Relaxed structures: In0.4375Ga0.5625P0.5625Sb0.4375/Cd0.8125Mg0.1875S on InP(110)

Each layer is strained to the substrate's lattice, and an alloy is one quasirandom cell.

Bulk In0.4375Ga0.5625P0.5625Sb0.4375, strained in its (110) plane (9 Ga, 7 In, 9 P and 7 Sb atoms), relaxed in r2SCAN+rVV10:
32
Lattice="8.3226 0 0 0 11.77 0 0 0 8.4096" pbc="T T T"
In 0.114 5.798 0.849
P 2.174 4.346 0.909
Sb 6.22 10.199 0.904
Ga 8.257 0.034 1.014
In 4.199 0.34 1.015
In 4.092 5.982 1.02
Sb 2.07 10.349 1.045
Sb 6.193 4.204 1.063
Sb 8.256 1.452 3.215
In 2.166 3.123 3.199
In 6.089 8.689 3.201
P 4.201 1.568 3.32
Sb 0.051 7.166 3.262
P 4.095 7.16 3.312
Ga 6.117 2.952 3.414
In 2.223 8.863 3.367
Ga 4.058 0.196 5.306
P 6.18 4.43 5.306
Ga 4.163 5.829 5.308
P 2.19 10.476 5.306
Ga 0.17 11.675 5.293
P 2.113 4.518 5.397
Ga 8.293 5.691 5.4
Sb 6.201 10.383 5.355
P 4.111 1.65 7.202
Ga 6.09 2.937 7.156
P 4.231 7.286 7.21
P 8.258 7.277 7.18
Ga 6.229 8.584 7.245
In 2.103 8.743 7.181
Sb 0.035 1.565 7.298
Ga 2.221 3.083 7.302

A superlattice of the two layers (26 Cd, 18 Ga, 14 In, 6 Mg, 18 P, 32 S and 14 Sb atoms), relaxed in r2SCAN:
128
Lattice="8.3226 0 0 0 11.77 0 0 0 33.1021" pbc="T T T"
Sb 6.255 10.393 0.937
Ga 8.287 0.197 1.025
In 0.07 5.821 1.047
Sb 2.073 10.482 1.017
Sb 6.174 4.211 1.109
P 2.144 4.43 1.086
In 4.212 0.414 1.249
In 4.098 5.989 1.193
Sb 8.256 1.622 3.238
In 6.1 8.891 3.243
Sb 0.045 7.357 3.343
In 2.156 3.285 3.366
P 4.103 7.356 3.364
In 2.215 9.06 3.383
P 4.208 1.76 3.454
Ga 6.129 3.15 3.51
Ga 0.166 0.051 5.308
Ga 4.057 0.357 5.4
P 6.185 4.612 5.401
Ga 4.17 6.023 5.376
Sb 6.195 10.541 5.438
P 2.191 10.63 5.366
P 2.116 4.714 5.51
Ga 8.292 5.879 5.483
Ga 6.091 3.108 7.24
Sb 0.037 1.728 7.313
P 4.11 1.82 7.285
P 4.234 7.464 7.282
P 8.258 7.453 7.267
Ga 6.231 8.756 7.34
In 2.102 8.915 7.26
Ga 2.219 3.254 7.389
In 0.113 5.969 9.336
Ga 8.26 0.203 9.443
P 2.169 4.514 9.4
Sb 6.226 10.363 9.419
In 4.202 0.497 9.489
In 4.093 6.144 9.484
Sb 2.069 10.513 9.541
Sb 6.195 4.371 9.556
Sb 8.255 1.607 11.65
In 2.16 3.284 11.677
Sb 0.053 7.329 11.749
In 6.094 8.855 11.731
P 4.199 1.731 11.775
P 4.091 7.337 11.76
Ga 6.118 3.11 11.899
In 2.216 9.039 11.882
Ga 0.161 0.076 13.734
Ga 4.169 6.012 13.747
Ga 4.067 0.378 13.756
P 6.171 4.588 13.795
P 2.188 10.644 13.848
P 2.117 4.686 13.867
Ga 8.282 5.864 13.892
Sb 6.197 10.553 13.893
Ga 6.097 3.078 15.639
P 4.125 1.745 15.691
Ga 2.205 3.145 15.68
P 4.241 7.417 15.661
P 8.232 7.425 15.69
In 2.092 8.831 15.67
Sb 0.017 1.69 15.758
Ga 6.221 8.732 15.768
Cd 4.175 11.768 17.578
S 2.112 4.342 17.705
S 6.206 4.287 17.678
Cd 8.305 5.831 17.658
Cd 4.176 5.885 17.673
S 6.184 10.071 17.727
S 2.118 10.177 17.818
Cd 8.286 11.604 17.79
Cd 2.103 2.755 19.737
S 4.167 1.26 19.819
Cd 6.214 2.775 19.769
S 8.32 7.199 19.823
Cd 6.213 8.63 19.837
S 8.314 1.339 19.864
S 4.162 7.127 19.904
Cd 2.108 8.632 19.86
S 2.142 4.284 21.791
Cd 8.311 5.649 21.839
S 2.143 10.228 21.849
S 6.178 10.214 21.824
Mg 4.167 11.627 21.827
S 6.177 4.243 21.871
Mg 4.169 5.666 21.857
Cd 8.317 11.606 21.908
S 4.23 1.323 23.798
Cd 2.107 2.753 23.831
Mg 6.227 2.767 23.836
S 4.16 7.133 23.821
Cd 2.104 8.643 23.842
Cd 6.22 8.638 23.823
S 8.267 1.397 23.915
S 0.002 7.203 23.857
S 6.236 4.194 25.831
S 2.089 4.233 25.909
Cd 4.173 5.695 25.926
Cd 8.314 5.678 25.896
S 6.24 10.141 25.872
S 2.09 10.152 25.889
Cd 4.17 11.63 25.893
Cd 8.321 11.614 25.942
Cd 6.221 2.774 27.937
S 8.32 7.194 27.945
Cd 2.109 8.627 27.924
Cd 6.222 8.64 27.912
S 4.168 1.266 28.02
S 8.321 1.334 28.008
Cd 2.106 2.757 27.981
S 4.172 7.121 28.042
S 2.146 10.204 29.921
S 6.18 10.22 29.902
S 2.142 4.299 30.005
S 6.19 4.272 30.013
Cd 0.007 5.667 29.981
Mg 4.163 5.675 30.032
Mg 4.152 11.604 30.016
Cd 0.013 11.576 30.053
S 4.181 1.398 31.943
Mg 6.23 2.707 31.882
Cd 6.21 8.664 31.919
S 0.018 7.218 32.009
S 4.136 7.16 32.002
Cd 2.106 8.729 32
S 8.318 1.404 32.085
Cd 2.116 2.924 32.166
